Relaxed structures: PtSc on amorphous HfO2

The learned potential PET-MAD made the oxide and the electrode by melting and quenching. DFT then relaxed the atoms toward forces of 0.1 eV/Å.

A periodic stack of oxide and electrode (Hf42O84Pt31Sc30), relaxed in r2SCAN:
187
Lattice="10.5 0 0 0 10.5 0 0 0 25.0553" pbc="T T T"
O 8.875 3.431 0.087
Hf 3.806 5.977 0.115
Hf 5.339 0.386 0.295
O 1.241 2.54 0.909
O 6.855 9.438 0.851
Hf 6.78 7.307 0.964
O 0.081 8.145 1.172
O 8.942 1.132 1.518
O 5.368 6.001 1.535
O 3.217 4.61 1.625
O 0.489 5.035 1.645
O 3.013 7.196 1.716
O 4.474 9.779 1.792
Hf 10.242 10.023 1.946
O 5.939 1.452 1.997
O 1.716 10.232 2.006
O 8.409 6.853 2.18
Hf 1.772 3.631 2.59
Hf 10.386 6.684 2.567
O 6.308 7.929 2.931
Hf 2.977 8.963 2.913
Hf 6.526 9.922 2.91
Hf 4.03 5.857 3.107
O 8.684 9.264 3.161
Hf 8.771 2.237 3.251
O 2.793 2.086 3.52
Hf 4.821 2.107 3.507
O 10.274 0.712 3.696
O 0.055 3.302 3.696
O 5.058 4.171 3.687
O 1.072 7.92 3.709
O 7.755 3.837 3.937
O 7.538 0.926 4.059
O 2.381 4.949 4.143
O 4.969 0.17 4.161
Hf 7.871 7.473 4.236
O 9.426 6.043 4.28
O 3.908 7.522 4.266
O 2.336 9.912 4.758
Hf 1.382 1.178 4.893
O 7.037 9.222 5.068
Hf 8.942 10.327 5.215
O 5.693 2.315 5.335
Hf 9.426 4.254 5.258
O 6.348 6.421 5.279
Hf 6.185 4.316 5.412
O 9.23 2.193 5.549
O 9.509 8.365 5.462
Hf 1.038 8.525 5.773
Hf 5.925 0.296 6.006
O 0.31 10.482 6.14
O 1.878 2.615 6.232
Hf 4.569 7.253 6.233
Hf 2.197 4.659 6.264
O 4.377 5.006 6.342
O 0.264 5.051 6.482
O 2.413 6.977 6.455
O 4.735 9.234 6.536
O 7.893 4.318 6.596
O 7.886 0.34 6.923
Sc 8.073 2.432 7.502
Pt 5.375 1.869 8.185
Pt 9.586 7.775 8.21
Sc 4.005 9.821 8.331
Sc 1.683 1.875 8.355
Sc 4.535 4.571 8.438
Sc 9.959 5.178 8.453
Sc 2.077 7.111 8.588
Pt 1.218 9.621 8.618
Sc 8.418 10.055 8.814
Pt 2.031 4.448 9.091
Pt 4.572 7.228 9.099
Pt 9.85 2.734 9.348
Sc 7.093 6.947 9.512
Pt 6.303 3.966 10.129
Pt 5.874 9.62 10.145
Pt 7.455 1.451 10.228
Sc 4.725 1.789 10.648
Sc 9.996 8.033 10.748
Pt 10.25 0.534 10.816
Pt 2.172 2.476 11.016
Pt 8.772 5.623 11.041
Sc 2.216 10.036 11.032
Sc 0.721 4.821 11.508
Sc 3.957 4.919 11.722
Pt 1.892 7.207 11.849
Pt 4.452 7.684 11.828
Sc 8.537 3.111 11.935
Pt 7.264 8.034 12.051
Pt 6.559 5.238 12.534
Sc 8.249 0.021 12.598
Sc 5.323 9.96 12.819
Pt 6.225 2.117 12.858
Pt 3.335 1.105 13.1
Pt 0.049 9.289 13.095
Sc 0.598 1.491 13.289
Pt 2.215 3.68 13.578
Sc 8.92 6.952 13.729
Pt 9.929 4.29 13.944
Sc 2.529 9.067 13.97
Sc 1.503 6.083 14.25
Sc 5.327 6.811 14.246
Pt 4.795 3.896 14.45
Pt 8.629 1.774 14.793
Sc 7.393 4.293 14.867
Pt 6.771 9.161 14.881
Sc 6.052 1.449 15.608
Sc 2.893 1.877 15.605
Pt 0.374 8.196 15.579
Pt 4.23 10.016 15.702
Pt 7.665 6.821 16.028
Pt 3.127 7.364 16.004
Pt 0.875 3.624 16.157
Sc 8.818 9.847 16.224
Pt 0.478 0.828 16.367
Sc 3.363 4.863 16.453
Sc 10.115 5.855 16.756
Sc 5.495 8.006 17.215
Sc 2.143 9.525 17.265
Sc 8.948 2.677 17.425
O 6.011 1.8 17.742
Pt 7.665 4.853 17.884
O 8.503 0.395 18.246
O 3.202 4.629 18.597
Hf 4.37 2.704 18.677
O 0.257 5.695 18.718
Hf 1.23 3.834 18.754
O 5.779 9.263 18.796
O 5.208 6.787 18.919
O 7.952 7.538 18.93
Hf 10.411 0.444 19.067
Hf 6.642 0.49 19.106
O 10.101 2.512 19.228
O 2.502 2.188 19.264
O 1.825 9.88 19.279
Hf 9.119 6.166 19.774
O 5.27 4.003 19.936
O 4.707 1.113 20.046
O 9.97 9.154 20.104
Hf 4.105 5.748 20.183
Hf 6.446 7.902 20.173
O 7.349 1.816 20.503
O 2.362 6.685 20.647
Hf 1.346 8.424 20.735
Hf 2.755 0.792 20.76
Hf 7.096 3.8 20.806
O 9.036 4.38 20.758
O 1.223 3.999 20.943
O 0.656 1.057 20.973
O 7.119 9.78 21.014
O 10.491 6.75 21.484
O 8.019 7.269 21.518
O 4.96 7.356 21.538
O 3.022 9.382 21.474
Hf 10.188 2.841 21.565
O 3.576 4.747 21.941
Hf 9.02 9.039 21.939
Hf 1.582 5.523 22.317
Hf 6.771 0.964 22.372
O 5.715 2.785 22.46
O 7.212 4.965 22.474
O 0.569 9.111 22.451
O 2.773 1.647 22.609
O 8.31 2.578 22.695
O 10.236 4.48 22.916
Hf 4.126 8.507 23.036
O 8.479 0.098 23.058
Hf 8.91 6.177 23.1
Hf 3.909 3.257 23.26
O 5.335 10.204 23.321
O 0.307 2.144 23.617
O 2.625 7.097 23.565
O 9.175 8.077 23.736
Hf 7.032 3.872 24.113
O 2.3 4.417 24.08
O 0.342 6.248 24.23
Hf 0.796 8.289 24.317
O 2.561 9.591 24.279
Hf 1.906 1.003 24.532
Hf 9.046 1.41 24.53
O 6.866 1.623 24.502
O 5.071 4.386 24.51
O 5.105 7.485 24.528
O 7.69 5.847 24.736
O 3.802 1.705 24.931
Hf 0.334 4.101 24.863
O 0.056 10.413 24.941

A periodic stack of oxide and electrode (Hf42O84Pt31Sc30), relaxed in r2SCAN:
187
Lattice="10.5 0 0 0 10.5 0 0 0 25.4863" pbc="T T T"
O 0.652 0.448 0.047
O 4.56 0.881 0.168
Hf 5.351 2.814 0.231
O 6.742 8.588 0.164
O 9.348 7.754 0.26
Hf 7.649 10.369 0.293
O 7.08 1.732 0.788
Hf 2.431 7.105 0.949
O 3.758 8.803 1.033
O 0.979 5.452 1.056
O 9.181 10.161 1.577
O 2.397 0.653 1.697
O 6.901 6.506 1.748
O 4.038 2.804 1.811
O 4.12 6.287 1.803
Hf 5.462 7.971 1.756
O 9.412 2.792 1.875
O 6.169 3.88 1.884
Hf 0.454 1.226 1.961
O 1.313 8.166 2.105
O 6.17 9.999 2.079
Hf 4.374 0.755 2.234
Hf 9.891 8.285 2.317
O 9.319 6.319 2.557
Hf 7.541 2.637 2.725
Hf 10.276 4.524 2.655
O 1.221 3.001 2.864
Hf 4.385 4.54 2.92
O 0.408 0.203 3.682
O 5.725 1.447 3.715
O 8.287 4.258 3.747
O 2.598 5.248 3.74
Hf 7.46 6.335 3.74
O 5.953 7.984 3.721
O 8.398 8.348 3.777
O 3.659 10.318 3.835
O 8.233 1.087 3.871
Hf 6.882 9.909 4.088
O 5.723 5.214 4.251
O 0.462 8.018 4.397
O 3.977 3.294 4.615
O 0.237 5.024 4.605
Hf 1.809 3.408 4.791
Hf 1.965 9.785 4.886
O 2.234 1.518 5.237
Hf 1.715 6.456 5.182
O 10.331 2.79 5.298
O 2.987 7.979 5.254
Hf 9.642 0.935 5.388
Hf 4.317 1.257 5.42
O 8.322 6.373 5.651
O 8.267 9.848 5.671
Hf 9.446 8.121 5.832
O 5.727 10.112 5.767
Hf 9.034 4.212 6.116
Hf 4.89 4.534 6.155
O 0.337 9.937 6.245
O 2.554 4.721 6.394
O 3.291 10.22 6.429
O 5.13 6.578 6.475
O 6.959 4.375 6.612
O 0.436 6.92 6.651
Hf 4.454 8.502 6.696
O 5.126 2.461 6.815
Sc 7.186 10.354 7.36
Sc 6.882 6.336 7.608
Pt 8.928 1.768 7.909
Sc 6.614 2.997 8.248
Sc 0.131 10.136 8.318
Sc 2.252 4.241 8.57
Pt 9.857 4.237 8.625
Sc 0.076 6.768 8.559
Pt 8.487 8.381 8.553
Pt 2.783 9.022 8.793
Pt 5.78 8.78 9.022
Pt 4.907 4.667 9.169
Sc 3.962 6.924 9.801
Pt 6.949 0.772 9.881
Sc 4.286 0.519 9.958
Pt 1.593 0.903 10.116
Pt 7.163 6.483 10.278
Pt 1.42 6.175 10.603
Sc 9.433 1.664 10.806
Pt 0.943 3.397 10.786
Pt 3.8 3.051 11.021
Sc 9.24 8.248 11.182
Sc 9.29 5.001 11.34
Sc 2.053 8.956 11.3
Sc 5.619 4.985 11.941
Sc 5.974 8.419 11.892
Pt 7.901 10.334 12.193
Sc 5.753 1.699 12.46
Pt 3.649 7.112 12.633
Pt 0.122 10.237 12.69
Sc 2.289 1.594 12.783
Sc 2.181 4.847 12.759
Pt 7.775 6.527 13.029
Pt 0.568 7.34 13.002
Pt 3.954 9.949 13.018
Pt 7.738 3.544 13.087
Pt 0.035 3.255 13.509
Pt 4.212 3.421 13.978
Sc 8.735 1.265 14.168
Sc 8.872 8.667 14.295
Pt 6.289 9.938 14.403
Sc 9.96 5.572 14.642
Sc 1.875 9.109 14.683
Sc 4.753 7.478 15.062
Pt 1.029 1.175 15.195
Sc 4.255 0.992 15.389
Sc 6.658 4.274 15.423
Pt 2.043 6.24 15.372
Sc 2.039 3.566 15.576
Pt 7.297 7.009 15.713
Pt 7.013 1.646 16.175
Pt 4.379 5.155 16.253
Pt 0.126 7.999 16.369
Pt 9.23 10.377 16.409
Sc 9.407 2.795 16.707
Sc 6.752 9.385 16.901
Pt 8.865 5.377 17.063
Pt 3.865 9.671 17.096
Sc 1.143 10.311 17.546
Sc 0.926 6.063 18.005
Sc 5.974 6.083 18.214
O 9.245 2.349 18.66
O 1.723 1.609 18.774
O 7.035 9.762 18.875
O 5.39 1.977 18.977
Hf 3.602 1.024 19.099
Hf 7.428 1.285 19.077
Hf 8.765 4.442 19.5
O 4.9 7.37 19.514
O 0.421 10.111 19.543
O 5.076 4.772 19.575
O 2.152 5.33 19.689
O 7.533 6.135 19.686
O 10.376 6.74 19.809
Hf 5.481 9.254 20.049
Hf 0.153 1.691 20.084
O 7.38 3.184 20.142
O 0.058 3.808 20.24
O 3.709 9.998 20.321
Hf 3.812 6.033 20.548
Hf 5.421 3.154 20.714
Hf 0.419 8.561 20.691
O 8.862 0.899 20.785
O 6.286 0.621 20.911
O 3.65 2.115 20.978
Hf 0.689 5.458 21.231
O 2.037 7.289 21.218
Hf 7.767 6.89 21.503
O 9.041 5.191 21.75
O 9.215 8.347 21.69
O 6.338 8.396 21.705
O 0.957 1.861 21.927
O 4.1 4.4 21.901
Hf 7.565 0.947 22.398
O 6.527 5.459 22.373
O 4.24 6.941 22.467
O 6.454 2.682 22.585
O 0.931 9.237 22.592
Hf 2.78 2.748 22.651
O 1.589 4.41 22.71
O 8.92 2.353 23.224
Hf 7.901 4.09 23.194
O 0.42 6.648 23.215
Hf 2.45 7.775 23.194
O 7.937 7.487 23.61
Hf 4.802 5.287 23.661
Hf 5.732 8.543 23.668
O 2.4 1.16 23.822
Hf 0.202 1.373 23.801
Hf 9.872 8.406 23.801
O 3.836 9.176 23.791
O 6.584 10.386 23.843
O 9.097 10.351 24.01
O 4.008 3.482 24.308
O 2.754 6.124 24.539
Hf 0.687 5.003 24.58
O 0.597 3.064 24.746
O 6.509 4.415 24.736
O 9.072 5.07 24.661
O 5.577 6.799 24.782
O 1.564 8.451 24.956
Hf 2.68 10.324 25.297
Hf 7.676 6.482 25.382

A periodic stack of oxide and electrode (Hf42O84Pt31Sc30), relaxed in r2SCAN:
187
Lattice="10.5 0 0 0 10.5 0 0 0 25.3757" pbc="T T T"
Hf 3.559 0.3 0.208
Hf 2.733 7.626 0.247
Hf 0.924 4.623 0.328
O 5.726 0.747 0.356
O 1.621 1.097 0.373
O 6.023 5.446 0.428
Hf 6.347 9.292 0.499
O 9.294 5.553 0.656
O 7.571 7.615 0.848
Hf 9.989 7.616 1.036
O 7.58 2.486 1.258
O 10.302 3.186 1.385
O 1.271 6.519 1.392
O 2.68 9.255 1.449
Hf 10.403 1.077 1.537
O 4.589 2.984 1.555
O 3.9 6.647 1.559
O 9.806 9.597 1.572
Hf 8.598 4.12 1.944
O 2.201 4.149 2.081
Hf 5.88 6.715 2.248
O 5.267 8.681 2.187
O 7.205 10.398 2.313
O 4.065 0.74 2.427
Hf 6.081 1.546 2.531
O 1.436 1.131 2.866
Hf 2.943 2.523 3.002
O 7.187 5.276 3.033
O 9.696 7.519 3.033
Hf 2.791 5.866 3.104
Hf 3.624 9.312 3.318
O 9.563 0.948 3.418
O 9.736 4.769 3.448
Hf 8.664 9.443 3.421
O 7.297 7.882 3.608
O 4.758 5.944 3.746
O 7.049 2.839 3.831
O 2.323 7.78 3.762
O 4.069 3.507 4.338
Hf 8.451 6.354 4.263
O 5.705 0.896 4.704
O 1.529 2.828 4.719
O 2.719 0.073 4.783
Hf 0.644 0.853 4.781
O 1.746 5.46 4.856
O 0.057 9.31 4.937
Hf 6.017 4.497 4.957
O 4.636 8.802 5.146
Hf 10.397 4.164 5.293
O 8.15 10.216 5.263
Hf 1.137 7.581 5.464
Hf 7.486 1.621 5.58
O 8.367 4.579 5.605
O 6.742 6.366 5.721
O 9.942 6.455 5.703
O 9.675 2.183 5.78
Hf 4.337 0.201 6.041
Hf 2.939 3.94 6.162
O 4.482 5.259 6.255
O 6.285 3.142 6.432
Hf 4.942 7.284 6.544
O 3.487 2.045 6.613
O 2.755 7.443 6.603
Sc 9.141 9.525 6.948
O 0.995 4.08 7.033
Sc 8.364 6.002 7.307
Sc 9.822 2.105 7.96
Pt 1.111 10.433 8.057
Pt 7.042 8.293 8.277
Pt 7.53 0.666 8.386
Sc 6.427 3.149 8.457
Sc 2.356 8.02 8.474
Sc 3.179 1.864 8.58
Pt 10.188 7.522 8.636
Pt 4.489 9.908 8.555
Sc 1.092 4.657 9.003
Pt 3.749 4.77 8.983
Pt 4.7 7.223 9.403
Pt 8.847 4.411 9.469
Pt 0.893 1.969 10.102
Sc 9.985 9.828 10.139
Pt 5.369 1.393 10.333
Sc 7.277 6.429 10.338
Sc 6.534 9.533 10.645
Sc 2.805 10.352 10.914
Sc 8.541 2.096 10.979
Pt 0.044 6.095 11.082
Sc 3.894 3.41 11.185
Pt 6.5 3.832 11.238
Sc 2.928 6.456 11.499
Pt 1.06 8.42 11.895
Sc 0.714 3.662 12.144
Pt 5.08 7.861 12.178
Pt 0.59 0.823 12.597
Pt 8.738 4.577 12.646
Pt 7.995 7.65 12.593
Pt 7.982 0.178 12.708
Pt 4.679 0.217 12.821
Sc 6.07 5.53 13.33
Sc 6.322 2.148 13.487
Pt 2.98 4.552 13.455
Sc 2.748 1.876 13.93
Sc 2.793 9.06 13.893
Sc 9.871 9.287 13.902
Sc 0.177 6.177 13.956
Sc 6.2 8.989 14.431
Sc 9.562 2.236 14.537
Pt 4.223 6.866 14.752
Pt 1.066 0.257 15.419
Pt 8.569 5.128 15.39
Pt 0.976 3.924 15.539
Pt 8.447 7.774 15.595
Pt 8.06 0.157 15.66
Pt 7.116 2.997 15.734
Pt 4.197 0.302 15.768
Pt 1.173 7.872 15.85
Sc 3.028 5.263 16.473
Sc 6.291 6.232 16.677
Pt 4.596 2.971 16.901
Sc 3.746 8.353 16.976
Sc 2.113 2.014 17.123
Sc 9.873 9.364 17.312
Sc 10.207 6.034 17.37
Pt 6.496 8.895 17.432
Sc 6.497 1.129 17.587
O 6.755 6.064 18.706
O 9.659 7.769 18.83
O 0.697 9.891 18.837
O 9.722 4.553 18.91
O 1.412 6.158 18.88
O 1.344 2.32 19.026
O 6.907 2.662 19.09
O 3.285 8.271 19.091
Hf 7.809 4.492 19.512
O 6.321 0.353 19.647
Hf 4.661 2.868 19.563
Hf 1.175 4.307 19.586
Hf 4.528 6.182 19.632
Hf 7.746 7.784 19.642
Hf 1.206 8.082 19.659
O 3.264 4.308 19.754
Hf 4.735 9.651 19.775
O 3.663 1.032 20.101
Hf 0.914 0.796 20.276
O 5.673 4.64 20.42
O 9.516 1.187 20.503
O 5.592 7.785 20.607
Hf 7.575 1.438 20.828
O 8.356 6.121 20.79
O 8.022 9.12 21.111
O 1.788 9.531 21.119
O 7.883 3.427 21.303
O 3.514 6.466 21.415
O 0.873 4.73 21.528
O 5.419 2.253 21.575
O 0.439 7.447 21.552
O 4.587 9.777 21.928
O 1.778 1.702 21.973
Hf 3.738 1.112 22.285
Hf 6.231 4.128 22.379
Hf 9.752 5.898 22.398
Hf 4.82 7.821 22.603
O 7.573 0.878 22.781
Hf 2.481 5.296 22.879
O 4.111 4.136 22.967
Hf 1.22 8.752 22.974
Hf 8.342 9.398 23.045
O 10.274 10.147 23.046
O 5.827 6.068 23.067
O 8.181 4.985 23.361
O 2.93 7.45 23.518
O 9.022 7.491 23.605
O 2.464 10.348 23.679
O 6.548 8.336 23.772
Hf 0.896 1.436 23.885
O 0.664 5.807 23.907
O 3.856 1.883 24.249
O 6.316 3.162 24.184
O 1.239 3.361 24.174
Hf 7.317 6.417 24.468
Hf 7.553 1.575 24.763
O 9.599 1.587 24.867
O 2.954 5.177 24.986
O 0.863 8.332 24.994
O 4.424 8.992 24.988
O 7.959 10.102 24.969
Hf 4.582 3.844 25.109

A periodic stack of oxide and electrode (Hf42O84Pt31Sc30), relaxed in r2SCAN:
187
Lattice="10.5 0 0 0 10.5 0 0 0 25.8353" pbc="T T T"
O 9.351 0.536 0.045
Hf 5.601 4.612 0.134
O 8.954 8.478 0.142
O 4.736 0.602 0.187
Hf 3.116 2.101 0.308
Hf 3.097 7.229 0.346
O 1.118 1.706 0.527
Hf 7.249 7.351 0.734
O 8.652 3.048 0.906
O 8.996 6.091 0.995
O 7.106 10.261 1.126
O 1.339 6.564 1.292
O 3.025 9.021 1.375
O 5.396 3.005 1.517
Hf 7.138 1.853 1.701
O 3.801 5.875 1.724
O 5.461 7.921 1.673
O 0.545 9.724 1.749
O 2.761 3.522 1.823
O 6.625 5.55 1.805
Hf 4.903 9.912 1.822
Hf 9.058 9.648 2.072
O 3.285 1.041 2.242
Hf 8.757 4.655 2.347
O 0.17 3.97 2.537
O 8.005 7.993 2.633
Hf 1.969 5.237 2.711
O 8.601 0.895 2.892
O 5.76 0.942 3.028
O 7.513 3.245 3.125
Hf 2.038 10.132 3.1
Hf 5.191 6.204 3.244
Hf 4.169 2.755 3.267
O 4.087 9.539 3.811
O 1.003 1.104 4.02
O 5.409 4.363 4.15
O 9.547 9.308 4.195
Hf 0.642 3.009 4.312
O 2.653 3.82 4.273
O 8.442 5.486 4.258
O 3.308 6.398 4.26
O 0.74 5.394 4.437
Hf 7.879 7.883 4.633
O 5.99 7.28 4.672
O 1.688 8.913 4.695
Hf 8.713 0.685 4.936
Hf 5.384 0.329 5.022
O 4.111 1.781 4.973
O 9.284 2.704 4.968
Hf 7.222 3.699 5.075
O 7.184 9.724 5.056
O 6.966 1.721 5.452
Hf 3.395 8.224 5.583
Hf 2.545 5.163 5.961
Hf 9.931 5.481 6.125
O 9.128 7.418 6.222
Hf 0.217 8.837 6.174
O 0.88 3.784 6.255
O 1.156 6.733 6.445
O 4.494 9.671 6.417
O 8.143 4.517 6.664
O 9.552 10.493 6.668
O 3.616 6.731 6.997
Pt 3.831 3.457 8.005
Sc 1.252 3.042 8.109
Sc 4.489 10.392 8.341
Sc 8.142 0.368 8.438
Sc 1.782 7.403 8.364
Sc 8.017 4.055 8.644
Sc 4.601 5.843 8.624
Sc 8.931 7.509 8.949
Pt 5.951 2.123 8.963
Pt 0.024 5.283 9.081
Pt 6.408 8.706 9.235
Pt 7.015 6.031 10.055
Pt 3.417 8.95 10.235
Pt 0.237 2.622 10.41
Sc 1.117 10.437 10.396
Pt 3.619 1.196 10.533
Pt 2.804 6.283 10.581
Pt 9.048 9.792 10.622
Pt 8.115 2.045 10.656
Pt 0.372 7.636 10.744
Sc 2.765 3.681 10.813
Sc 6.195 0.143 11.101
Sc 6.067 3.59 11.5
Sc 9.27 4.644 11.529
Sc 5.177 7.387 11.529
Pt 1.584 1.697 12.59
Sc 8.536 8.018 12.583
Pt 6.966 5.787 12.795
Sc 9.415 1.118 12.894
Pt 3.999 5.352 12.909
Pt 0.52 9.401 12.905
Sc 3.468 10.095 12.874
Pt 4.286 2.265 13.059
Sc 1.442 6.722 13.085
Pt 6.068 9.093 13.46
Pt 7.814 3.267 13.787
Pt 9.555 5.675 13.88
Sc 2.397 3.813 14.329
Sc 6.224 1.075 14.452
Pt 10.394 2.96 14.735
Sc 4.437 7.39 14.781
Pt 8.489 9.759 14.752
Sc 5.631 4.388 14.919
Pt 2.122 8.603 14.994
Sc 1.605 0.803 15.166
Pt 7.5 6.884 15.262
Sc 10.137 7.812 15.579
Pt 4.077 2.398 15.968
Pt 0.729 5.299 15.991
Pt 4.337 10.04 15.976
Sc 9.166 1.304 16.345
Sc 8.598 4.649 16.334
Pt 6.898 2.513 16.646
Sc 6.72 8.999 16.565
Pt 2.849 6.439 16.921
Pt 5.509 6.387 16.976
Sc 2.436 3.736 17.562
Pt 2.275 0.999 17.661
Sc 2.514 8.838 17.822
Sc 5.083 1.069 18.116
O 9.348 1.202 18.367
Sc 5.834 4.235 18.368
O 0.676 8.801 18.997
O 7.839 4.285 19.25
Hf 0.312 0.282 19.339
O 3.723 4.066 19.337
Hf 3.725 6.227 19.397
Hf 8.019 2.311 19.499
O 5.906 2.48 19.632
O 3.511 8.251 19.739
O 1.689 5.818 19.945
O 5.686 5.763 19.926
O 3.928 0.838 19.959
O 6.175 9.628 19.993
Hf 0.151 7.203 20.142
O 8.56 7.536 20.188
O 9.006 10.279 20.52
O 9.866 2.627 20.627
Hf 0.87 4.011 20.609
Hf 7.561 5.766 20.696
Hf 4.243 2.69 20.805
O 9.752 5.376 20.942
Hf 4.35 9.652 20.869
O 0.85 0.621 21.291
Hf 7.548 9 21.266
O 2.326 2.811 21.442
O 7.563 1.757 21.55
O 0.758 7.856 21.807
Hf 9.462 1.006 22.129
O 6.874 7.13 22.109
O 7.67 4.519 22.32
O 2.894 9.611 22.449
O 4.913 3.747 22.45
O 1.111 4.707 22.537
O 3.668 6.527 22.503
O 5.547 9.176 22.522
O 4.261 1.211 22.583
Hf 2.12 1.197 22.812
O 8.481 9.835 22.978
Hf 6.69 2.842 23.098
Hf 9.618 4.813 23.072
Hf 2.206 7.81 23.129
O 9.11 2.67 23.557
Hf 3.02 4.606 23.654
O 9.51 6.619 23.737
Hf 5.524 7.207 23.654
O 0.301 0.707 23.795
O 6.544 0.909 24.121
O 2.002 2.816 24.131
Hf 4.668 10.318 24.082
O 3.881 8.364 24.532
O 1.949 6.164 24.596
O 2.688 0.381 24.746
O 6.767 3.484 24.938
O 4.358 5.914 24.908
O 1.138 8.4 24.909
O 6.38 8.68 24.942
Hf 7.838 10.056 24.858
O 6.743 6.183 25.016
O 4.042 3.551 25.132
O 10.326 4.562 25.063
Hf 10.074 2.61 25.389
Hf 10.416 6.655 25.485
Hf 0.86 10.285 25.572

A periodic stack of oxide and electrode (Hf42O84Pt31Sc30), relaxed in r2SCAN:
187
Lattice="10.5 0 0 0 10.5 0 0 0 25.8511" pbc="T T T"
Hf 6.894 7.119 0.001
Hf 4.466 10.197 0.222
Hf 0.931 1.129 0.277
O 10.257 3.73 0.509
O 7.576 5.235 0.553
Hf 10.354 8.305 0.854
Hf 7.638 0.601 1.036
O 9.546 1.319 0.952
O 5.505 1.303 1.083
O 1.137 9.888 1.173
O 8.83 9.436 1.534
O 1.649 5.093 1.742
O 5.591 4.239 1.948
O 1.41 7.511 1.883
O 3.965 9.342 1.939
O 1.302 2.189 2.013
O 6.705 7.136 2.022
O 7.665 2.298 2.294
Hf 9.712 2.794 2.437
O 9.514 7.171 2.419
O 6.706 9.879 2.491
Hf 7.279 5.269 2.76
O 9.201 4.672 2.85
Hf 5.526 2.48 2.966
Hf 2.223 8.962 3.002
Hf 0.519 5.976 3.191
Hf 7.983 8.403 3.195
O 3.906 1.097 3.26
Hf 5.151 10.043 3.707
O 1.306 0.081 3.792
Hf 2.263 2.216 3.815
O 3.938 3.386 4.049
O 0.99 3.913 4.063
O 9.413 1.983 4.33
O 6.654 3.888 4.289
O 7.771 6.527 4.339
O 1.326 7.592 4.332
O 6.261 1.215 4.432
O 3.737 8.848 4.479
O 9.168 9.287 4.565
O 4.847 6.155 4.868
O 6.39 8.889 4.913
Hf 10.301 0.313 5.101
O 10.333 5.88 5.343
Hf 7.557 2.378 5.523
O 1.476 1.82 5.67
Hf 4.69 4.402 5.686
Hf 4.681 7.727 6.04
Hf 0.727 3.949 6.149
Hf 8.358 6.047 6.188
Hf 0.729 7.665 6.283
O 8.726 3.951 6.398
O 2.718 4.168 6.359
O 8.507 0.652 6.456
O 5.95 2.901 6.591
O 2.687 7.843 6.711
Hf 7.425 9.258 6.664
O 0.604 9.883 6.744
O 6.755 7.336 6.918
O 9.165 7.839 6.886
Sc 2.145 0.712 7.443
Pt 5.079 10.02 8.029
Pt 5.026 5.622 8.164
Sc 9.555 0.672 8.291
Sc 2.899 4.305 8.442
Pt 0.655 5.778 8.387
Sc 9.062 3.982 8.508
Sc 5.848 2.975 8.581
Sc 2.857 7.471 8.675
Pt 0.769 2.566 8.843
Sc 9.11 7.287 9.002
Sc 6.04 7.864 9.261
Pt 3.614 1.81 9.48
Pt 8.097 9.65 9.73
Pt 7.219 5.282 9.78
Pt 7.947 2.015 9.876
Pt 3.016 9.681 10.044
Sc 5.706 0.538 10.754
Pt 4.144 6.36 10.787
Sc 1.441 5.816 11.049
Sc 0.385 9.182 10.967
Pt 1.32 3.233 11.403
Pt 9.226 6.311 11.446
Sc 4.075 3.709 11.483
Sc 9.123 3.651 11.78
Pt 5.571 8.614 11.902
Pt 9.218 0.744 12.012
Sc 2.473 0.875 11.955
Pt 6.496 2.858 12.189
Sc 6.646 5.811 12.338
Sc 8.145 8.75 12.366
Sc 2.953 8.312 12.507
Pt 0.461 7.308 13.099
Pt 4.787 0.504 13.346
Pt 4.22 6.046 13.428
Pt 0.771 10.007 13.621
Pt 2.767 2.726 13.816
Sc 0.214 2.088 14.028
Sc 7.562 1.276 14.195
Pt 8.287 3.995 14.319
Sc 1.892 5.168 14.308
Pt 8.259 6.892 14.269
Sc 5.357 3.76 14.462
Sc 5.645 8.243 14.56
Pt 2.244 7.862 15.222
Sc 2.915 10.405 15.247
Sc 10.078 8.376 15.62
Pt 10.269 5.588 15.694
Pt 9.408 0.582 15.937
Pt 4.029 2.185 16.054
Pt 4.337 6.25 16.103
Pt 5.579 0.015 16.162
Sc 7.217 5.799 16.512
Pt 6.885 2.936 16.622
Pt 7.574 8.622 16.551
Sc 9.574 3.222 16.859
Pt 1.889 3.905 16.952
Sc 4.593 4.155 17.578
Sc 1.94 6.468 17.615
Sc 4.683 8.364 17.644
Sc 7.53 0.512 17.936
O 7.602 5.732 18.536
O 9.449 3.546 18.976
Hf 7.798 7.697 19.078
O 0.613 6.156 19.179
O 2.886 7.583 19.303
O 5.711 7.754 19.302
Hf 7.386 3.791 19.354
O 6.908 1.78 19.528
Hf 0.818 4.172 19.491
O 5.221 4.184 19.476
O 7.53 9.783 19.822
O 4.229 10.014 19.837
O 2.333 2.562 19.896
O 9.672 8.355 19.902
O 1.491 9.731 20.134
Hf 2.675 0.66 20.52
Hf 1.044 7.758 20.5
Hf 5.936 0.422 20.658
Hf 4.316 7.978 20.712
Hf 3.815 3.674 20.775
O 2.346 5.091 20.77
O 7.701 7.084 21.064
O 4.511 1.764 21.281
O 7.16 4.144 21.347
Hf 9.024 9.692 21.335
O 9.939 0.884 21.398
O 0.452 3.487 21.72
O 4.795 6.276 21.945
O 5.442 9.237 21.938
O 0.334 6.414 21.999
O 7.266 0.559 22.231
Hf 6.847 5.886 22.21
O 2.785 8.04 22.24
O 0.275 8.849 22.31
O 2.275 0.772 22.548
O 3.155 3.638 22.674
Hf 1.474 4.901 22.67
Hf 0.132 1.875 22.913
O 8.386 8.792 23.066
O 8.974 2.777 23.626
Hf 9.788 7.306 23.566
Hf 1.805 9.447 23.637
Hf 6.554 9.501 23.645
Hf 7.035 2.011 23.727
O 8.225 5.726 23.664
O 5.426 3.262 23.83
Hf 4.088 6.982 23.831
O 6.184 7.461 23.799
Hf 3.6 2.151 23.946
O 5.174 0.689 24.094
O 0.327 0.313 24.309
O 2.643 5.705 24.305
O 0.173 5.287 24.389
O 1.428 2.757 24.451
O 3.58 8.745 24.643
O 7.645 0.453 24.838
O 0.732 8.11 24.766
Hf 8.892 4.318 25.06
O 2.842 0.671 25.305
O 5.152 5.958 25.387
O 7.293 2.999 25.487
O 8.848 7.48 25.467
O 3.575 3.41 25.688
O 6.167 9.106 25.729
Hf 5.518 4.052 25.812
Hf 1.692 4.466 25.796
